Relaxed point defects in Sr2FeCuO5 (Pmmm)

Each is one defect in a periodic cell, named by the atoms that it adds and removes. Nearby atoms may have rearranged, and its site needn't be the most stable one. Unless it was free, the lattice is the bulk crystal's, which may come from another functional.

One O vacancy (Cu8Fe8O39Sr16, net moment 36.1 μB), relaxed in r2SCAN+U:
71
Lattice="7.4522 7.7529 0 -7.4522 0 -7.7915 -14.9044 15.5059 -15.583" pbc="T T T"
O -18.631 15.498 -21.327
O -14.904 19.386 -21.31
Cu -18.63 11.636 -19.479
O -18.63 13.568 -19.479
Cu -18.63 15.499 -19.479
Cu -14.904 15.518 -19.454
O -14.904 17.444 -19.496
O -14.904 15.592 -17.569
O -11.179 19.39 -17.631
Sr -13.024 13.544 -17.486
Sr -12.952 17.444 -17.546
Sr -9.296 17.444 -17.475
Sr -9.332 21.297 -17.486
Fe -14.904 7.778 -15.583
O -14.904 9.691 -15.583
Fe -14.904 11.604 -15.583
O -13.051 11.646 -15.583
O -14.904 13.536 -15.583
O -11.178 13.568 -15.583
Fe -14.904 15.381 -15.583
Fe -11.18 15.524 -15.583
O -9.305 15.49 -15.583
O -13.079 15.709 -15.583
O -11.094 17.444 -15.583
Fe -11.18 19.364 -15.583
O -9.305 19.399 -15.583
Sr -13.06 9.691 -13.691
Sr -13.024 13.544 -13.68
Sr -9.332 13.591 -13.68
Sr -9.296 17.444 -13.691
Sr -9.404 9.691 -13.62
O -11.177 7.745 -13.535
O -11.177 11.637 -13.535
O -7.452 15.502 -13.518
Cu -11.178 3.883 -11.687
O -11.178 5.815 -11.687
Cu -11.178 7.746 -11.687
O -11.178 9.691 -11.687
O -7.452 9.691 -11.67
Cu -7.452 11.617 -11.712
O -7.452 13.568 -11.687
O -7.452 7.749 -9.856
O -7.452 11.633 -9.856
Sr -1.952 9.691 -9.754
O -3.725 11.637 -9.839
O -3.727 15.498 -9.839
Sr -5.572 5.838 -9.695
Sr -5.608 9.691 -9.683
Sr -1.88 13.591 -9.695
O -5.627 3.674 -7.792
Fe -7.452 4.001 -7.792
O -7.452 5.847 -7.792
O -3.726 5.815 -7.792
O -5.599 7.737 -7.792
Fe -3.725 7.771 -7.792
O -1.825 7.956 -7.792
O -3.811 9.691 -7.792
O -1.825 11.426 -7.792
Fe -3.725 11.611 -7.792
Sr -5.572 5.838 -5.888
Sr -1.88 5.791 -5.888
Sr -5.5 1.938 -5.829
O 0 7.839 -5.805
O 0 11.543 -5.805
O -3.727 3.884 -5.744
O -3.726 1.938 -3.896
Cu 0 3.864 -3.871
O 0 5.815 -3.896
Cu 0 7.765 -3.92
O 0 3.79 -1.986
O 3.727 7.745 -2.048
